Relaxed structures from a DFT study of an adlayer of CH3C on Mo/Si-terminated tetragonal MoSi2(110)

They can include metastable forms and reference structures, such as a clean host or a free molecule. Learned potentials proposed many of the starting structures, and made any amorphous part.

A slab (C18H27Mo28Si56), relaxed in rev-vdW-DF2 with the first 42 atoms held:
129
Lattice="12.0174 0 0 -6.0044 10.4182 0 0 0 25" pbc="T T F"
Si 10.746 0.245 6
Mo 8.155 0.744 6
Si 5.564 1.243 6
Si 3.021 1.733 6
Mo 0.43 2.232 6
Si 9.857 2.732 6
Si 7.314 3.222 6
Mo 4.723 3.721 6
Si 2.132 4.22 6
Si -0.411 4.71 6
Mo -3.002 5.209 6
Si 6.424 5.708 6
Si 3.881 6.198 6
Mo 1.29 6.697 6
Si -1.301 7.197 6
Si -3.844 7.686 6
Mo 5.583 8.186 6
Si 2.992 8.685 6
Si 0.449 9.175 6
Mo -2.142 9.674 6
Si -4.733 10.173 6
Mo 0 0 8.274
Si 9.426 0.499 8.274
Si 6.884 0.989 8.274
Mo 4.293 1.488 8.274
Si 1.702 1.988 8.274
Si -0.841 2.477 8.274
Mo 8.585 2.977 8.274
Si 5.994 3.476 8.274
Si 3.451 3.966 8.274
Mo 0.86 4.465 8.274
Si -1.731 4.964 8.274
Si 7.744 5.454 8.274
Mo 5.153 5.953 8.274
Si 2.562 6.452 8.274
Si 0.019 6.942 8.274
Mo -2.572 7.441 8.274
Si 6.854 7.941 8.274
Si 4.312 8.431 8.274
Mo 1.721 8.93 8.274
Si -0.871 9.429 8.274
Si -3.413 9.919 8.274
Si 5.552 1.253 10.501
Si 3.027 1.725 10.539
Mo 0.453 2.271 10.544
Si 2.164 4.235 10.462
Si -0.439 4.727 10.455
Si -3.841 7.694 10.545
Mo -2.148 9.678 10.514
Si 10.733 0.253 10.574
Mo 8.154 0.736 10.554
Si 9.825 2.711 10.573
Si 7.333 3.207 10.563
Mo 4.729 3.733 10.553
Mo 9.012 5.2 10.57
Si 6.426 5.712 10.556
Si 3.905 6.229 10.568
Mo 1.279 6.668 10.557
Si -1.312 7.216 10.56
Mo 5.586 8.211 10.572
Si 2.985 8.694 10.579
Si 0.43 9.18 10.584
Si -4.715 10.167 10.583
Si 6.719 1.004 12.741
Mo 4.26 1.547 12.659
Si 1.768 2.147 12.732
Si -0.782 2.685 12.665
Mo 5.13 5.901 12.712
Si 2.56 6.321 12.738
Si -0.046 6.82 12.744
Mo -2.558 7.389 12.693
Mo 1.708 8.997 12.722
Mo 8.647 2.915 12.787
Si 6.064 3.467 12.847
Si 6.907 7.802 12.838
Si -0.884 9.6 12.837
Si -3.409 9.726 12.828
Mo -5.988 10.399 12.758
Si 3.439 3.98 12.854
Mo 0.878 4.488 12.935
Si -1.729 4.962 12.883
Si 7.674 5.423 12.905
Si 4.346 8.519 12.861
Si 9.334 0.463 12.988
C 2.215 0.783 13.878
C 10.574 1.546 13.884
C -0.393 8.179 13.918
C 3.192 7.537 13.951
C 7.849 0.749 14.135
C 4.766 3.816 14.133
C 5.987 8.866 14.123
C -3.013 5.242 14.185
C 0.905 4.46 14.77
C 2.375 0.891 15.386
C 10.669 1.733 15.383
C -0.491 8.104 15.43
C 3.109 7.451 15.459
C 7.564 0.786 15.614
C 4.849 3.885 15.636
C 6.146 8.675 15.598
H -0.303 1.91 15.682
H 2.765 1.879 15.678
H 10.082 2.599 15.734
C -3.059 5.31 15.69
H 3.093 0.14 15.756
H 6.495 0.594 15.821
H -0.478 7.061 15.786
H 2.085 7.184 15.759
H -1.432 8.557 15.787
H -4.795 8.754 15.84
H 1.427 0.735 15.924
H 10.308 0.85 15.932
H 3.785 6.693 15.887
H 5.823 7.678 15.939
H 3.348 8.417 15.935
H 0.336 8.639 15.924
H 5.724 4.477 15.961
H 8.351 6.165 16.034
H 7.803 1.769 16.056
H 4.96 2.882 16.084
H 3.955 4.347 16.086
H 8.509 4.401 16.129
H -2.057 5.425 16.135
H 8.15 0.037 16.174
C 0.939 4.411 16.232
H 5.617 9.438 16.194
H 1.521 3.542 16.585
H -0.08 4.326 16.649
H 1.403 5.319 16.651

A slab (C18H27Mo28Si56), relaxed in rev-vdW-DF2 with the first 42 atoms held:
129
Lattice="12.0174 0 0 -6.0044 10.4182 0 0 0 25" pbc="T T F"
Si 10.746 0.245 6
Mo 8.155 0.744 6
Si 5.564 1.243 6
Si 3.021 1.733 6
Mo 0.43 2.232 6
Si 9.857 2.732 6
Si 7.314 3.222 6
Mo 4.723 3.721 6
Si 2.132 4.22 6
Si -0.411 4.71 6
Mo -3.002 5.209 6
Si 6.424 5.708 6
Si 3.881 6.198 6
Mo 1.29 6.697 6
Si -1.301 7.197 6
Si -3.844 7.686 6
Mo 5.583 8.186 6
Si 2.992 8.685 6
Si 0.449 9.175 6
Mo -2.142 9.674 6
Si -4.733 10.173 6
Mo 0 0 8.274
Si 9.426 0.499 8.274
Si 6.884 0.989 8.274
Mo 4.293 1.488 8.274
Si 1.702 1.988 8.274
Si -0.841 2.477 8.274
Mo 8.585 2.977 8.274
Si 5.994 3.476 8.274
Si 3.451 3.966 8.274
Mo 0.86 4.465 8.274
Si -1.731 4.964 8.274
Si 7.744 5.454 8.274
Mo 5.153 5.953 8.274
Si 2.562 6.452 8.274
Si 0.019 6.942 8.274
Mo -2.572 7.441 8.274
Si 6.854 7.941 8.274
Si 4.312 8.431 8.274
Mo 1.721 8.93 8.274
Si -0.871 9.429 8.274
Si -3.413 9.919 8.274
Si 3.035 1.736 10.537
Mo 0.434 2.232 10.522
Si 9.876 2.749 10.503
Si 7.328 3.221 10.511
Si 2.112 4.224 10.546
Si -0.391 4.722 10.547
Si 6.44 5.707 10.486
Si 3.851 6.189 10.486
Mo 1.305 6.72 10.542
Si -1.299 7.199 10.531
Mo -2.145 9.675 10.509
Si 10.741 0.255 10.585
Mo 8.159 0.76 10.585
Si 5.579 1.241 10.573
Mo 4.728 3.759 10.562
Mo -3.002 5.225 10.556
Si -3.848 7.711 10.561
Mo 5.57 8.144 10.58
Si 2.979 8.712 10.582
Si 0.442 9.187 10.59
Si -4.729 10.176 10.579
Mo 0.02 0.1 12.71
Mo 4.355 1.509 12.691
Mo 8.627 3.077 12.696
Mo 0.867 4.474 12.698
Mo -2.62 7.395 12.675
Si 4.183 8.284 12.742
Mo 1.676 8.858 12.738
Si -0.951 9.213 12.749
Si -0.819 2.534 12.785
Si 6.041 3.464 12.773
Si 3.349 3.914 12.828
Si 6.861 7.808 12.78
Si -3.383 10.105 12.765
Si 9.441 0.645 12.916
Si 1.796 1.987 12.863
Si -1.645 4.994 12.866
Si 7.698 5.45 12.87
Si 2.564 6.401 12.861
Si -0.077 6.922 12.866
Si 6.978 1.068 12.955
Mo 5.157 5.965 12.985
C -4.299 8.969 13.908
C 4.14 9.673 13.937
C -0.097 10.335 13.918
C 0.467 2.281 14.115
C 4.708 3.711 14.071
C -2.978 5.255 14.129
C 1.265 6.741 14.133
C 8.331 1.726 14.192
C 5.322 6.404 14.758
C -4.132 9.063 15.415
C 4.207 9.62 15.446
C -0.224 10.167 15.425
C 0.468 2.368 15.62
C 4.609 3.511 15.56
C -2.942 5.231 15.636
C 1.252 6.708 15.641
C 8.316 1.793 15.688
H -1.071 9.505 15.669
H -3.353 9.799 15.676
H 4.217 2.503 15.774
H 5.021 8.958 15.762
H 10.416 0.191 15.88
H 5.617 0.707 15.943
H -3.832 8.101 15.862
H 3.281 9.237 15.91
H -5.056 9.393 15.917
H 0.677 9.709 15.864
H 7.494 2.452 16.02
H -0.463 2.816 16.011
H 1.305 2.989 15.987
H 3.911 4.227 16.029
H -2.149 4.563 16.015
H 1.614 5.738 16.025
H 0.579 1.376 16.091
H 9.247 2.245 16.073
H 5.582 3.591 16.075
H 8.12 4.888 16.071
H -2.735 6.231 16.053
H 0.24 6.867 16.052
H 1.908 7.485 16.075
H 8.178 0.826 16.19
C 5.461 6.564 16.203
H 6.274 7.261 16.461
H 5.715 5.592 16.66
H 4.527 6.923 16.669

A slab (C22H33Mo28Si56), relaxed in rev-vdW-DF2 with the first 42 atoms held:
139
Lattice="12.0174 0 0 -6.0044 10.4182 0 0 0 25" pbc="T T F"
Si 10.746 0.245 6
Mo 8.155 0.744 6
Si 5.564 1.243 6
Si 3.021 1.733 6
Mo 0.43 2.232 6
Si 9.857 2.732 6
Si 7.314 3.222 6
Mo 4.723 3.721 6
Si 2.132 4.22 6
Si -0.411 4.71 6
Mo -3.002 5.209 6
Si 6.424 5.708 6
Si 3.881 6.198 6
Mo 1.29 6.697 6
Si -1.301 7.197 6
Si -3.844 7.686 6
Mo 5.583 8.186 6
Si 2.992 8.685 6
Si 0.449 9.175 6
Mo -2.142 9.674 6
Si -4.733 10.173 6
Mo 0 0 8.274
Si 9.426 0.499 8.274
Si 6.884 0.989 8.274
Mo 4.293 1.488 8.274
Si 1.702 1.988 8.274
Si -0.841 2.477 8.274
Mo 8.585 2.977 8.274
Si 5.994 3.476 8.274
Si 3.451 3.966 8.274
Mo 0.86 4.465 8.274
Si -1.731 4.964 8.274
Si 7.744 5.454 8.274
Mo 5.153 5.953 8.274
Si 2.562 6.452 8.274
Si 0.019 6.942 8.274
Mo -2.572 7.441 8.274
Si 6.854 7.941 8.274
Si 4.312 8.431 8.274
Mo 1.721 8.93 8.274
Si -0.871 9.429 8.274
Si -3.413 9.919 8.274
Si 2.171 4.221 10.438
Si -0.441 4.715 10.425
Si 10.746 0.238 10.548
Si 5.565 1.223 10.531
Si 3.039 1.689 10.525
Mo 0.437 2.279 10.498
Si 7.325 3.236 10.542
Mo -2.986 5.19 10.542
Si 3.908 6.22 10.544
Mo 1.287 6.657 10.513
Si -1.319 7.213 10.522
Mo 5.553 8.2 10.522
Mo 8.152 0.729 10.575
Si 9.828 2.709 10.555
Mo 4.73 3.709 10.556
Si 3.03 8.686 10.57
Si 0.433 9.167 10.57
Mo -2.149 9.651 10.568
Si 6.433 5.74 10.655
Si -3.884 7.674 10.702
Si -4.723 10.117 10.654
Si 1.772 2.218 12.586
Si 2.589 6.331 12.642
Si -0.019 6.815 12.621
Mo 4.263 1.529 12.684
Si -0.758 2.661 12.658
Si -1.68 4.982 12.739
Mo 1.731 8.957 12.731
Mo -0.006 0.127 12.771
Si 6.846 1.047 12.843
Mo 8.64 3.038 12.751
Si 6.061 3.408 12.811
Mo 5.091 5.808 12.81
Mo -2.508 7.338 12.787
Si -0.835 9.627 12.832
Si 9.379 0.443 12.884
Si 3.431 3.982 12.856
Mo 0.878 4.512 12.902
Si 4.63 8.432 12.954
Si 7.678 5.484 13.123
Si -3.397 9.851 13.096
C -0.345 8.145 13.828
C 2.002 0.992 13.892
C 10.37 1.653 13.887
C 3.323 7.479 13.871
Si 7.131 7.824 13.931
C 4.704 3.466 14.106
C 7.849 0.063 14.152
C 9.144 4.936 14.153
C 5.845 9.137 14.295
C 6.464 6.202 14.447
C -3.304 8.542 14.467
C 0.942 4.57 14.74
C 1.93 1.411 15.342
C -0.171 7.842 15.303
C 10.387 1.971 15.364
H 2.219 2.464 15.447
C 3.227 7.255 15.364
H 0.818 7.409 15.48
C 7.716 0.281 15.627
H -0.84 2.704 15.575
C 4.77 3.153 15.584
C -2.627 5.018 15.634
H 2.693 6.322 15.584
H 0.905 1.327 15.731
H 9.443 2.421 15.694
H -0.91 7.108 15.651
H 4.275 2.198 15.803
H 4.216 7.173 15.821
C 5.573 9.289 15.777
H 6.697 -0.001 15.944
H 7.851 1.328 15.936
H 5.812 3.042 15.924
H -1.563 4.858 15.862
C 6.372 5.781 15.899
H 2.7 8.073 15.879
H -0.263 8.728 15.941
C -2.921 8.831 15.903
H 2.583 0.82 15.993
H 10.556 1.089 15.992
H 6.792 4.776 16.049
H -2.909 6.005 16.029
H 4.516 9.539 15.963
H -2.099 9.56 15.987
H 4.295 3.918 16.22
H 8.82 4.275 16.214
C 1.041 4.592 16.208
H 2.413 10.081 16.217
H 6.178 10.09 16.227
H 5.34 5.733 16.276
H 5.784 8.375 16.357
H 2.09 4.501 16.541
H -2.606 7.93 16.453
H -3.778 9.244 16.462
H 0.634 5.528 16.626
H 6.934 6.457 16.566
H 0.487 3.753 16.665

A slab (C22H33Mo28Si56), relaxed in rev-vdW-DF2 with the first 42 atoms held:
139
Lattice="12.0174 0 0 -6.0044 10.4182 0 0 0 25" pbc="T T F"
Si 10.746 0.245 6
Mo 8.155 0.744 6
Si 5.564 1.243 6
Si 3.021 1.733 6
Mo 0.43 2.232 6
Si 9.857 2.732 6
Si 7.314 3.222 6
Mo 4.723 3.721 6
Si 2.132 4.22 6
Si -0.411 4.71 6
Mo -3.002 5.209 6
Si 6.424 5.708 6
Si 3.881 6.198 6
Mo 1.29 6.697 6
Si -1.301 7.197 6
Si -3.844 7.686 6
Mo 5.583 8.186 6
Si 2.992 8.685 6
Si 0.449 9.175 6
Mo -2.142 9.674 6
Si -4.733 10.173 6
Mo 0 0 8.274
Si 9.426 0.499 8.274
Si 6.884 0.989 8.274
Mo 4.293 1.488 8.274
Si 1.702 1.988 8.274
Si -0.841 2.477 8.274
Mo 8.585 2.977 8.274
Si 5.994 3.476 8.274
Si 3.451 3.966 8.274
Mo 0.86 4.465 8.274
Si -1.731 4.964 8.274
Si 7.744 5.454 8.274
Mo 5.153 5.953 8.274
Si 2.562 6.452 8.274
Si 0.019 6.942 8.274
Mo -2.572 7.441 8.274
Si 6.854 7.941 8.274
Si 4.312 8.431 8.274
Mo 1.721 8.93 8.274
Si -0.871 9.429 8.274
Si -3.413 9.919 8.274
Si 2.167 4.234 10.438
Si -0.442 4.723 10.429
Si 5.56 1.242 10.504
Si 3.035 1.699 10.52
Mo 0.442 2.252 10.508
Mo 4.728 3.726 10.549
Si 3.896 6.232 10.535
Mo 1.283 6.665 10.512
Si -1.31 7.215 10.528
Mo 5.551 8.208 10.518
Si 10.725 0.241 10.568
Mo 8.154 0.739 10.561
Si 9.821 2.705 10.561
Si 7.331 3.236 10.561
Mo -2.982 5.192 10.551
Si 3 8.692 10.566
Si 0.436 9.171 10.579
Mo -2.151 9.655 10.572
Si -4.708 10.112 10.605
Si 6.433 5.749 10.67
Si -3.872 7.67 10.689
Si 1.778 2.234 12.593
Si -0.75 2.674 12.616
Si -0.031 6.814 12.641
Mo 4.261 1.554 12.659
Si 2.571 6.34 12.662
Mo 1.732 8.974 12.704
Si 6.754 1.015 12.754
Mo 8.649 2.943 12.782
Si 6.057 3.445 12.82
Si 3.426 3.989 12.847
Si -1.701 4.947 12.778
Mo 5.054 5.834 12.787
Mo -2.5 7.319 12.786
Si 4.368 8.52 12.824
Si -0.823 9.617 12.842
Mo -5.976 10.402 12.801
Mo 0.877 4.511 12.897
Si 9.324 0.468 13.022
Si -3.34 9.848 13.039
Si 7.668 5.488 13.192
C 2.08 0.989 13.847
Si 7.094 7.98 13.782
C 10.551 1.605 13.861
C 3.283 7.489 13.912
C -0.298 8.156 13.852
C 4.712 3.595 14.118
C 7.846 0.695 14.173
C -2.862 5.024 14.206
C 6.414 6.356 14.358
C -3.321 8.56 14.42
C 5.787 9.263 14.394
C 0.946 4.551 14.736
C 2.098 1.324 15.318
C 10.619 1.988 15.321
C -0.154 7.909 15.338
H -1.081 3.031 15.421
C 3.139 7.308 15.4
H 2.067 2.411 15.459
H 0.785 7.389 15.539
C 7.523 0.689 15.643
C 4.761 3.442 15.617
H 2.456 6.478 15.614
C -2.609 5.046 15.69
H -0.96 7.273 15.728
H 6.486 0.351 15.822
H 3.004 0.948 15.809
H 9.652 1.88 15.828
C 5.414 9.309 15.834
H 1.241 0.903 15.862
H -0.67 1.381 15.872
H 4.258 2.521 15.941
H -1.533 4.997 15.911
C 6.421 6.085 15.853
H 4.088 7.057 15.879
H 2.743 8.207 15.899
C -2.967 8.799 15.871
H -0.146 8.837 15.927
H 5.795 3.38 15.991
H -2.099 9.463 15.996
H 4.416 9.757 15.973
H 7.596 1.696 16.088
H 4.271 4.277 16.144
H 6.879 5.109 16.066
H 8.191 0.03 16.228
H 8.932 4.197 16.209
C 1.048 4.555 16.204
H -2.993 5.962 16.159
H 5.422 6.046 16.313
H 5.43 8.339 16.344
H 7.01 6.831 16.413
H -2.73 7.869 16.413
H -3.806 9.265 16.415
H 6.13 9.95 16.379
H 2.101 4.498 16.532
H 0.522 3.69 16.642
H 0.608 5.469 16.638

A slab (C22H33Mo28Si56), relaxed in rev-vdW-DF2 with the first 42 atoms held:
139
Lattice="12.0174 0 0 -6.0044 10.4182 0 0 0 25" pbc="T T F"
Si 10.746 0.245 6
Mo 8.155 0.744 6
Si 5.564 1.243 6
Si 3.021 1.733 6
Mo 0.43 2.232 6
Si 9.857 2.732 6
Si 7.314 3.222 6
Mo 4.723 3.721 6
Si 2.132 4.22 6
Si -0.411 4.71 6
Mo -3.002 5.209 6
Si 6.424 5.708 6
Si 3.881 6.198 6
Mo 1.29 6.697 6
Si -1.301 7.197 6
Si -3.844 7.686 6
Mo 5.583 8.186 6
Si 2.992 8.685 6
Si 0.449 9.175 6
Mo -2.142 9.674 6
Si -4.733 10.173 6
Mo 0 0 8.274
Si 9.426 0.499 8.274
Si 6.884 0.989 8.274
Mo 4.293 1.488 8.274
Si 1.702 1.988 8.274
Si -0.841 2.477 8.274
Mo 8.585 2.977 8.274
Si 5.994 3.476 8.274
Si 3.451 3.966 8.274
Mo 0.86 4.465 8.274
Si -1.731 4.964 8.274
Si 7.744 5.454 8.274
Mo 5.153 5.953 8.274
Si 2.562 6.452 8.274
Si 0.019 6.942 8.274
Mo -2.572 7.441 8.274
Si 6.854 7.941 8.274
Si 4.312 8.431 8.274
Mo 1.721 8.93 8.274
Si -0.871 9.429 8.274
Si -3.413 9.919 8.274
Mo 8.195 0.752 10.544
Si 5.592 1.211 10.515
Si 9.878 2.754 10.541
Si 7.333 3.233 10.466
Mo 4.721 3.754 10.546
Si 2.107 4.208 10.536
Si -0.397 4.73 10.54
Mo -3.012 5.226 10.534
Si 6.43 5.696 10.454
Si 3.836 6.176 10.452
Mo 1.301 6.715 10.537
Si -3.851 7.729 10.524
Mo 5.558 8.15 10.534
Si 2.979 8.702 10.545
Si 10.743 0.257 10.595
Si 3.03 1.735 10.58
Mo 0.435 2.222 10.552
Si -1.3 7.207 10.615
Si 0.438 9.168 10.628
Mo -2.143 9.685 10.641
Si -4.727 10.191 10.617
Si 6.949 1.244 12.628
Si 6.824 7.701 12.638
Mo 11.982 0.019 12.743
Mo 4.419 1.625 12.708
Mo 8.608 3.118 12.724
Si 6.085 3.499 12.745
Mo 0.861 4.464 12.704
Mo -2.703 7.314 12.731
Si 4.208 8.187 12.651
Mo 1.753 8.867 12.721
Si 3.377 3.967 12.812
Si -1.651 5.009 12.81
Si 7.674 5.418 12.801
Si 2.562 6.39 12.802
Si -0.858 2.483 12.888
Si -3.474 10.008 12.922
Si 9.478 0.584 12.953
Si 1.698 1.996 13.034
Mo 5.131 5.913 12.953
Si -0.795 9.359 12.979
Si -0.026 6.978 13.13
C 6.234 0.175 13.898
C -4.527 8.83 13.874
C 3.951 9.477 13.876
C 4.774 3.719 14.05
C 2.988 0.979 14.101
C 9.001 5.21 14.078
C 9.214 1.954 14.235
C 0.424 2.734 14.215
C 1.392 6.493 14.214
C -1.3 8.012 14.159
C 5.21 6.34 14.741
C 6.361 0.374 15.394
C -4.576 8.616 15.366
C 3.772 9.243 15.36
C 4.906 3.526 15.535
C 2.803 0.972 15.595
H 6.753 1.375 15.625
C 8.893 5.179 15.58
H 7.305 7.554 15.595
H 3.516 8.195 15.554
C 9.555 1.913 15.683
C 0.462 3.03 15.685
C 1.571 6.287 15.693
C -1.175 7.996 15.661
H 4.886 2.459 15.777
H 6.613 9.168 15.842
H 2.964 9.854 15.778
H 1.037 10.055 15.848
H 5.403 0.269 15.918
H 1.801 0.639 15.897
H 10.414 1.265 15.908
H -0.297 3.786 15.944
H 5.866 3.912 15.916
H 8.165 4.42 15.915
H 2.377 5.559 15.885
H -3.657 8.932 15.865
H 4.678 9.481 15.944
H 2.955 1.967 16.034
H 1.436 3.452 15.977
H -3.455 6.148 15.984
H -0.157 8.243 15.997
H 3.526 0.299 16.084
H 9.75 2.905 16.106
H 4.092 3.999 16.111
H -2.164 4.95 16.073
H -1.425 7.012 16.082
H -1.844 8.725 16.144
H 8.697 1.498 16.239
H 0.662 5.894 16.173
C 5.241 6.463 16.203
H 1.837 7.215 16.227
H 0.281 2.155 16.331
H 5.328 7.51 16.52
H 6.097 5.918 16.634
H 4.316 6.065 16.651

A slab (C22H33Mo28Si56), relaxed in rev-vdW-DF2 with the first 42 atoms held:
139
Lattice="12.0174 0 0 -6.0044 10.4182 0 0 0 25" pbc="T T F"
Si 10.746 0.245 6
Mo 8.155 0.744 6
Si 5.564 1.243 6
Si 3.021 1.733 6
Mo 0.43 2.232 6
Si 9.857 2.732 6
Si 7.314 3.222 6
Mo 4.723 3.721 6
Si 2.132 4.22 6
Si -0.411 4.71 6
Mo -3.002 5.209 6
Si 6.424 5.708 6
Si 3.881 6.198 6
Mo 1.29 6.697 6
Si -1.301 7.197 6
Si -3.844 7.686 6
Mo 5.583 8.186 6
Si 2.992 8.685 6
Si 0.449 9.175 6
Mo -2.142 9.674 6
Si -4.733 10.173 6
Mo 0 0 8.274
Si 9.426 0.499 8.274
Si 6.884 0.989 8.274
Mo 4.293 1.488 8.274
Si 1.702 1.988 8.274
Si -0.841 2.477 8.274
Mo 8.585 2.977 8.274
Si 5.994 3.476 8.274
Si 3.451 3.966 8.274
Mo 0.86 4.465 8.274
Si -1.731 4.964 8.274
Si 7.744 5.454 8.274
Mo 5.153 5.953 8.274
Si 2.562 6.452 8.274
Si 0.019 6.942 8.274
Mo -2.572 7.441 8.274
Si 6.854 7.941 8.274
Si 4.312 8.431 8.274
Mo 1.721 8.93 8.274
Si -0.871 9.429 8.274
Si -3.413 9.919 8.274
Si 2.166 4.246 10.445
Si -0.428 4.71 10.435
Si 10.73 0.244 10.547
Mo 8.176 0.717 10.485
Si 3.017 1.71 10.534
Mo 0.437 2.271 10.5
Si 9.86 2.688 10.522
Mo 9.009 5.198 10.548
Si 6.425 5.706 10.537
Mo 1.31 6.681 10.504
Si -1.3 7.233 10.51
Si 2.998 8.679 10.492
Si 7.316 3.177 10.608
Mo 4.724 3.711 10.59
Si 3.902 6.214 10.575
Si -3.852 7.686 10.577
Mo 5.586 8.202 10.552
Si 0.415 9.228 10.604
Si -4.738 10.172 10.629
Si 5.574 1.242 10.688
Mo -2.164 9.684 10.664
Si 1.762 2.237 12.614
Si -0.05 6.737 12.572
Si -0.825 2.631 12.677
Mo 8.696 3.078 12.713
Mo 5.181 5.973 12.698
Mo -2.53 7.256 12.702
Mo 5.918 10.416 12.716
Si 9.334 0.427 12.764
Mo 4.18 1.655 12.799
Si 3.379 4.105 12.774
Si -1.671 4.92 12.778
Si 7.677 5.446 12.842
Si 2.569 6.545 12.798
Si 4.216 8.472 12.808
Mo 1.672 8.944 12.783
Mo 0.866 4.506 12.864
Si 5.971 3.518 13.028
Si 6.809 7.947 13.027
Si -0.974 9.554 13.028
Si -3.581 9.893 13.014
C -0.358 8 13.815
Si 6.683 0.717 13.916
C 1.825 0.977 13.895
C 10.361 1.494 13.875
C 7.217 2.479 14.107
C -2.96 5.167 14.085
C -3.62 8.391 14.095
C 4.564 4.056 14.163
C 5.327 7.901 14.174
C 4.948 0.399 14.437
C 1.886 9.887 14.559
C 0.84 4.541 14.706
C -0.182 7.756 15.291
C 1.645 1.328 15.35
C 10.426 1.621 15.38
H 0.803 2.019 15.446
H 0.777 7.25 15.476
C 7.018 2.857 15.573
C 4.264 4.321 15.613
C -2.828 5.1 15.585
C -3.734 8.223 15.585
H -1.093 2.555 15.679
H 6.949 3.942 15.71
H 3.459 5.071 15.693
H -0.974 7.11 15.696
C 5.138 7.727 15.653
H 10.983 0.792 15.848
H 9.427 1.627 15.828
H 2.52 1.849 15.762
H -4.177 7.25 15.835
C 4.532 0.381 15.893
H 9.498 4.1 15.921
H 4.102 7.416 15.871
H -0.186 8.685 15.869
C 2.413 9.683 15.938
H 1.443 0.46 15.993
H 6.114 2.412 16.011
H -2.075 5.808 15.961
H 3.511 9.693 15.954
H 8.255 5.337 16.116
H 5.797 6.945 16.061
H -2.741 8.237 16.061
H -4.35 8.992 16.075
H -2.38 10.218 16.086
H 7.87 2.512 16.182
H 3.921 3.423 16.155
C 0.821 4.614 16.17
H 5.125 4.723 16.167
H 5.332 8.647 16.233
H 4.339 1.397 16.275
H 2.126 8.679 16.299
H 1.34 5.52 16.527
H -0.679 10.388 16.543
H 1.323 3.745 16.627
H -0.214 4.654 16.554
H 8.059 0.004 16.673

A slab (C24H36Mo28Si56), relaxed in rev-vdW-DF2 with the first 42 atoms held:
144
Lattice="12.0174 0 0 -6.0044 10.4182 0 0 0 25" pbc="T T F"
Si 10.746 0.245 6
Mo 8.155 0.744 6
Si 5.564 1.243 6
Si 3.021 1.733 6
Mo 0.43 2.232 6
Si 9.857 2.732 6
Si 7.314 3.222 6
Mo 4.723 3.721 6
Si 2.132 4.22 6
Si -0.411 4.71 6
Mo -3.002 5.209 6
Si 6.424 5.708 6
Si 3.881 6.198 6
Mo 1.29 6.697 6
Si -1.301 7.197 6
Si -3.844 7.686 6
Mo 5.583 8.186 6
Si 2.992 8.685 6
Si 0.449 9.175 6
Mo -2.142 9.674 6
Si -4.733 10.173 6
Mo 0 0 8.274
Si 9.426 0.499 8.274
Si 6.884 0.989 8.274
Mo 4.293 1.488 8.274
Si 1.702 1.988 8.274
Si -0.841 2.477 8.274
Mo 8.585 2.977 8.274
Si 5.994 3.476 8.274
Si 3.451 3.966 8.274
Mo 0.86 4.465 8.274
Si -1.731 4.964 8.274
Si 7.744 5.454 8.274
Mo 5.153 5.953 8.274
Si 2.562 6.452 8.274
Si 0.019 6.942 8.274
Mo -2.572 7.441 8.274
Si 6.854 7.941 8.274
Si 4.312 8.431 8.274
Mo 1.721 8.93 8.274
Si -0.871 9.429 8.274
Si -3.413 9.919 8.274
Si 2.165 4.222 10.422
Si -0.439 4.706 10.424
Si 10.703 0.242 10.543
Mo 8.176 0.727 10.513
Si 3.034 1.707 10.52
Mo 0.427 2.26 10.499
Si 9.829 2.699 10.533
Mo 4.705 3.738 10.533
Mo 9.01 5.213 10.548
Si 3.913 6.221 10.546
Mo 1.297 6.657 10.488
Si -1.296 7.239 10.504
Si 2.996 8.692 10.535
Si 7.297 3.192 10.638
Si 6.418 5.71 10.554
Si -3.855 7.701 10.609
Mo 5.576 8.214 10.56
Si 0.434 9.23 10.636
Mo -2.149 9.678 10.646
Si -4.719 10.159 10.59
Si 5.599 1.258 10.701
Si 1.748 2.19 12.584
Si -0.852 2.611 12.628
Si -0.049 6.73 12.575
Si 3.401 3.99 12.732
Mo 5.114 5.902 12.727
Si 2.51 6.289 12.651
Mo -2.514 7.28 12.725
Mo 4.219 1.622 12.776
Mo 8.655 3.119 12.778
Si -1.68 4.926 12.76
Si 7.66 5.489 12.83
Si 4.328 8.515 12.82
Mo 1.726 8.83 12.754
Mo 5.979 10.411 12.755
Si 9.116 0.503 12.943
Mo 0.843 4.453 12.878
Si -3.503 9.782 13.025
Si 6.031 3.467 13.11
Si -0.855 9.521 13.052
Si 6.855 7.867 13.19
C 1.998 0.936 13.845
Si 6.628 1.098 13.795
C 10.39 1.5 13.859
C 3.385 7.32 13.878
C -0.283 7.968 13.866
C -2.96 5.2 14.065
C 4.573 3.999 14.156
C -3.617 8.34 14.228
C 5.747 9.105 14.248
C 1.885 10.216 14.289
C 5.048 0.414 14.415
C 7.257 2.717 14.394
C 0.77 4.454 14.719
C 1.842 1.28 15.307
C 10.473 1.752 15.348
C -0.117 7.65 15.33
C 3.34 7.017 15.356
H 0.85 1.704 15.491
H -0.995 2.681 15.549
H 2.67 6.169 15.534
H 2.574 2.039 15.615
C 4.297 4.023 15.632
C -2.795 5.159 15.559
H -0.656 6.736 15.601
H 0.936 7.461 15.57
H 4.325 6.725 15.74
C -3.506 8.156 15.717
C 5.601 8.987 15.725
H 9.478 1.86 15.787
H 3.238 4.242 15.823
C 2.065 10.129 15.788
C 4.69 0.305 15.88
H 10.983 0.949 15.893
C 7.173 3.023 15.877
H 9.582 4.178 15.893
H -2.071 5.902 15.912
H 1.97 0.419 15.97
H -4.121 7.3 16.037
H 2.987 7.859 15.965
H -0.468 8.456 15.982
H 4.567 9.182 16.035
H 4.519 3.062 16.11
H 6.867 4.062 16.058
H 8.292 5.364 16.103
H -2.483 7.942 16.052
H 5.875 8.003 16.129
H -2.132 10.025 16.076
H 3.123 10.018 16.055
C 0.679 4.473 16.187
H 4.889 4.783 16.167
H 1.534 9.274 16.228
H 6.226 9.74 16.23
H 7.724 0.61 16.318
H 4.38 1.269 16.31
H -3.859 9.017 16.303
H 6.436 2.384 16.387
H 8.124 2.891 16.413
H -0.37 4.511 16.524
H -0.454 10.389 16.484
H 1.142 3.576 16.631
H 1.183 5.356 16.614
